Relaxed point defects in Pb2As2Te5 (P-3m1)

Each is one defect in a periodic cell, named by the atoms that it adds and removes. Nearby atoms may have rearranged, and its site needn't be the most stable one. Unless it was free, the lattice is the bulk crystal's, which may come from another functional.

One As vacancy (As13Pb14Te35), relaxed in r2SCAN+rVV10:
62
Lattice="-8.5379 -7.394 0 10.6723 -3.697 0 -19.2102 -3.697 17.3975" pbc="T T T"
Pb 4.269 -4.929 1.754
Pb 2.099 -8.699 2.172
Pb -6.449 -8.559 2.172
Pb -2.072 -8.596 2.235
Pb -4.274 -4.998 2.235
Pb -0.057 -4.89 2.235
Pb -2.054 -1.227 2.172
Te -4.279 -9.887 4.065
Te -0.005 -9.884 4.052
Te -2.134 -6.162 4.072
Te 2.164 -6.157 4.065
Te -6.423 -6.144 4.052
Te 0.025 -2.457 4.052
Te -4.288 -2.442 4.065
As -4.26 -7.818 5.865
As 0.363 -7.174 5.865
As -2.506 -3.493 5.865
As -6.391 -11.074 6.079
As -12.798 -7.414 6.079
As -6.425 -3.694 6.079
Te -6.355 -8.722 7.33
Te -2.133 -8.721 7.343
Te -10.78 -8.621 7.33
Te -4.352 -4.883 7.343
Te 0.082 -4.881 7.343
Te -8.479 -4.839 7.33
Te -14.941 -8.626 7.511
Te -17.03 -9.845 9.943
Te -12.841 -9.826 9.943
Te -14.952 -6.208 9.943
Te -8.447 -9.897 10.073
Te -10.751 -6.221 10.073
Te -2.134 -6.162 10.089
Te -6.416 -6.064 10.073
As -14.955 -10.9 11.361
As -16.904 -7.478 11.361
As -12.965 -7.501 11.361
As -10.283 -11.207 11.607
As -4.363 -6.999 11.607
As -10.967 -3.976 11.607
As -8.538 -7.394 11.724
Te -12.806 -12.252 13.263
Te -19.148 -8.663 13.263
Te -10.641 -8.657 13.269
Te -14.941 -8.626 13.258
Te -6.392 -8.584 13.269
Te -12.869 -4.965 13.263
Te -8.58 -4.941 13.269
Pb -14.922 -13.617 15.291
Pb -19.273 -6.147 15.291
Pb -10.629 -6.114 15.291
Pb -21.345 -9.859 15.352
Pb -17.049 -9.914 15.523
Pb -12.773 -9.808 15.523
Pb -15.002 -6.158 15.523
Te -23.48 -11.067 17.32
Te -19.231 -11.104 17.32
Te -21.323 -7.406 17.32
Te -8.538 -7.394 17.338
Te -14.925 -11.123 17.371
Te -17.111 -7.392 17.371
Te -12.787 -7.364 17.371
